Relaxed crystal structures

Sc4MoN4 (I4/mmm), relaxed in r2SCAN:
{"group": "I4/mmm", "cell": {"a": 3.158, "c": 21.962}, "sites": [["Sc", "4e", 0, 0, 0.1991], ["Sc", "4e", 0, 0, 0.402], ["Mo", "2a", 0, 0, 0], ["N", "4e", 0, 0, 0.0968], ["N", "4e", 0, 0, 0.3017]]}

Sc4MoN4 (P4/nmm), relaxed in r2SCAN:
{"group": "P4/nmm", "origin": 2, "cell": {"a": 3.179, "c": 84.594}, "sites": [["Mo", "2c", 0.25, 0.25, 0.0096], ["Mo", "2c", 0.25, 0.25, 0.9727], ["Mo", "2c", 0.25, 0.25, 0.0469], ["Mo", "2c", 0.25, 0.25, 0.9366], ["Sc", "2c", 0.25, 0.25, 0.0883], ["N", "2c", 0.25, 0.25, 0.9119], ["N", "2c", 0.25, 0.25, 0.1143], ["Sc", "2c", 0.25, 0.25, 0.8854], ["Sc", "2c", 0.25, 0.25, 0.1411], ["N", "2c", 0.25, 0.25, 0.859], ["N", "2c", 0.25, 0.25, 0.1676], ["Sc", "2c", 0.25, 0.25, 0.8324], ["Sc", "2c", 0.25, 0.25, 0.1942], ["N", "2c", 0.25, 0.25, 0.8058], ["N", "2c", 0.25, 0.25, 0.2208], ["Sc", "2c", 0.25, 0.25, 0.7792], ["Sc", "2c", 0.25, 0.25, 0.2474], ["N", "2c", 0.25, 0.25, 0.7527], ["N", "2c", 0.25, 0.25, 0.2739], ["Sc", "2c", 0.25, 0.25, 0.726], ["Sc", "2c", 0.25, 0.25, 0.3006], ["N", "2c", 0.25, 0.25, 0.6995], ["N", "2c", 0.25, 0.25, 0.3271], ["Sc", "2c", 0.25, 0.25, 0.6728], ["Sc", "2c", 0.25, 0.25, 0.3537], ["N", "2c", 0.25, 0.25, 0.6463], ["N", "2c", 0.25, 0.25, 0.3803], ["Sc", "2c", 0.25, 0.25, 0.6197], ["Sc", "2c", 0.25, 0.25, 0.4069], ["N", "2c", 0.25, 0.25, 0.5931], ["N", "2c", 0.25, 0.25, 0.4335], ["Sc", "2c", 0.25, 0.25, 0.5665], ["Sc", "2c", 0.25, 0.25, 0.4601], ["N", "2c", 0.25, 0.25, 0.5399], ["N", "2c", 0.25, 0.25, 0.4867], ["Sc", "2c", 0.25, 0.25, 0.5133]]}

Sc4MoN4 (I4/m), relaxed in r2SCAN:
{"group": "I4/m", "cell": {"a": 6.982, "c": 4.515}, "sites": [["Mo", "2a", 0, 0, 0], ["Sc", "8h", 0.3941, 0.1933, 0], ["N", "8h", 0.0978, 0.2964, 0]]}

Sc4MoN4 (I4/mmm), relaxed in r2SCAN:
{"group": "I4/mmm", "cell": {"a": 9.839, "c": 4.53}, "sites": [["Mo", "4e", 0, 0, 0.2708], ["N", "8h", 0.1636, 0.1636, 0], ["Sc", "8h", 0.3179, 0.3179, 0], ["Sc", "8i", 0.3367, 0, 0], ["N", "8j", 0.1596, 0.5, 0]]}

Sc4MoN4 (Cmcm), relaxed in r2SCAN:
{"group": "Cmcm", "cell": {"a": 3.183, "b": 120.762, "c": 4.481}, "sites": [["Mo", "4c", 0, 0.009, 0.25], ["Mo", "4c", 0, 0.4909, 0.25], ["Mo", "4c", 0, 0.9704, 0.25], ["Mo", "4c", 0, 0.5259, 0.25], ["Sc", "4c", 0, 0.0466, 0.25], ["N", "4c", 0, 0.9542, 0.25], ["N", "4c", 0, 0.5587, 0.25], ["Sc", "4c", 0, 0.4411, 0.25], ["Sc", "4c", 0, 0.0724, 0.25], ["N", "4c", 0, 0.928, 0.25], ["N", "4c", 0, 0.5851, 0.25], ["Sc", "4c", 0, 0.4146, 0.25], ["Sc", "4c", 0, 0.0986, 0.25], ["N", "4c", 0, 0.9016, 0.25], ["N", "4c", 0, 0.6115, 0.25], ["Sc", "4c", 0, 0.3883, 0.25], ["Sc", "4c", 0, 0.1249, 0.25], ["N", "4c", 0, 0.8753, 0.25], ["N", "4c", 0, 0.6379, 0.25], ["Sc", "4c", 0, 0.3619, 0.25], ["Sc", "4c", 0, 0.1512, 0.25], ["N", "4c", 0, 0.8489, 0.25], ["N", "4c", 0, 0.6643, 0.25], ["Sc", "4c", 0, 0.3356, 0.25], ["Sc", "4c", 0, 0.1776, 0.25], ["N", "4c", 0, 0.8225, 0.25], ["N", "4c", 0, 0.6907, 0.25], ["Sc", "4c", 0, 0.3093, 0.25], ["Sc", "4c", 0, 0.2039, 0.25], ["N", "4c", 0, 0.7961, 0.25], ["N", "4c", 0, 0.717, 0.25], ["Sc", "4c", 0, 0.2829, 0.25], ["Sc", "4c", 0, 0.2302, 0.25], ["N", "4c", 0, 0.7698, 0.25], ["N", "4c", 0, 0.7434, 0.25], ["Sc", "4c", 0, 0.2566, 0.25]]}

Sc4MoN4 (P4mm), relaxed in r2SCAN:
{"group": "P4mm", "cell": {"a": 3.172, "c": 85.095}, "sites": [["Mo", "1a", 0, 0, 0], ["Mo", "1b", 0.5, 0.5, 0.0173], ["Mo", "1a", 0, 0, 0.0363], ["Mo", "1b", 0.5, 0.5, 0.0544], ["Mo", "1a", 0, 0, 0.073], ["Mo", "1b", 0.5, 0.5, 0.0914], ["Mo", "1a", 0, 0, 0.1097], ["Mo", "1b", 0.5, 0.5, 0.1315], ["N", "1a", 0, 0, 0.1329], ["Sc", "1a", 0, 0, 0.1581], ["N", "1b", 0.5, 0.5, 0.1575], ["Sc", "1b", 0.5, 0.5, 0.1845], ["N", "1a", 0, 0, 0.1841], ["Sc", "1a", 0, 0, 0.2109], ["N", "1b", 0.5, 0.5, 0.2104], ["Sc", "1b", 0.5, 0.5, 0.2374], ["N", "1a", 0, 0, 0.2369], ["Sc", "1a", 0, 0, 0.2638], ["N", "1b", 0.5, 0.5, 0.2634], ["Sc", "1b", 0.5, 0.5, 0.2902], ["N", "1a", 0, 0, 0.2899], ["Sc", "1a", 0, 0, 0.3167], ["N", "1b", 0.5, 0.5, 0.3164], ["Sc", "1b", 0.5, 0.5, 0.3431], ["N", "1a", 0, 0, 0.3429], ["Sc", "1a", 0, 0, 0.3695], ["N", "1b", 0.5, 0.5, 0.3694], ["Sc", "1b", 0.5, 0.5, 0.396], ["N", "1a", 0, 0, 0.3959], ["Sc", "1a", 0, 0, 0.4224], ["N", "1b", 0.5, 0.5, 0.4223], ["Sc", "1b", 0.5, 0.5, 0.4489], ["N", "1a", 0, 0, 0.4488], ["Sc", "1a", 0, 0, 0.4753], ["N", "1b", 0.5, 0.5, 0.4753], ["Sc", "1b", 0.5, 0.5, 0.5018], ["N", "1a", 0, 0, 0.5017], ["Sc", "1a", 0, 0, 0.5282], ["N", "1b", 0.5, 0.5, 0.5282], ["Sc", "1b", 0.5, 0.5, 0.5547], ["N", "1a", 0, 0, 0.5547], ["Sc", "1a", 0, 0, 0.5811], ["N", "1b", 0.5, 0.5, 0.5812], ["Sc", "1b", 0.5, 0.5, 0.6076], ["N", "1a", 0, 0, 0.6076], ["Sc", "1a", 0, 0, 0.634], ["N", "1b", 0.5, 0.5, 0.6341], ["Sc", "1b", 0.5, 0.5, 0.6605], ["N", "1a", 0, 0, 0.6606], ["Sc", "1a", 0, 0, 0.6869], ["N", "1b", 0.5, 0.5, 0.687], ["Sc", "1b", 0.5, 0.5, 0.7134], ["N", "1a", 0, 0, 0.7135], ["Sc", "1a", 0, 0, 0.7398], ["N", "1b", 0.5, 0.5, 0.74], ["Sc", "1b", 0.5, 0.5, 0.7663], ["N", "1a", 0, 0, 0.7665], ["Sc", "1a", 0, 0, 0.7927], ["N", "1b", 0.5, 0.5, 0.7929], ["Sc", "1b", 0.5, 0.5, 0.8191], ["N", "1a", 0, 0, 0.8194], ["Sc", "1a", 0, 0, 0.8455], ["N", "1b", 0.5, 0.5, 0.8459], ["Sc", "1b", 0.5, 0.5, 0.8719], ["N", "1a", 0, 0, 0.8724], ["Sc", "1a", 0, 0, 0.8983], ["N", "1b", 0.5, 0.5, 0.899], ["Sc", "1b", 0.5, 0.5, 0.9246], ["N", "1a", 0, 0, 0.9257], ["Sc", "1a", 0, 0, 0.9507], ["N", "1b", 0.5, 0.5, 0.9527], ["Sc", "1b", 0.5, 0.5, 0.9788]]}

Sc4MoN4 (P4/nmm), relaxed in r2SCAN:
{"group": "P4/nmm", "origin": 2, "cell": {"a": 3.186, "c": 42.271}, "sites": [["Sc", "2c", 0.25, 0.25, 0.0266], ["Sc", "2c", 0.25, 0.25, 0.1329], ["Sc", "2c", 0.25, 0.25, 0.2391], ["Sc", "2c", 0.25, 0.25, 0.345], ["Sc", "2c", 0.25, 0.25, 0.6023], ["Sc", "2c", 0.25, 0.25, 0.7078], ["Sc", "2c", 0.25, 0.25, 0.814], ["Sc", "2c", 0.25, 0.25, 0.9203], ["Mo", "2c", 0.25, 0.25, 0.4477], ["Mo", "2c", 0.25, 0.25, 0.5211], ["N", "2c", 0.25, 0.25, 0.0798], ["N", "2c", 0.25, 0.25, 0.1861], ["N", "2c", 0.25, 0.25, 0.2924], ["N", "2c", 0.25, 0.25, 0.3983], ["N", "2c", 0.25, 0.25, 0.6543], ["N", "2c", 0.25, 0.25, 0.7607], ["N", "2c", 0.25, 0.25, 0.8671], ["N", "2c", 0.25, 0.25, 0.9734]]}
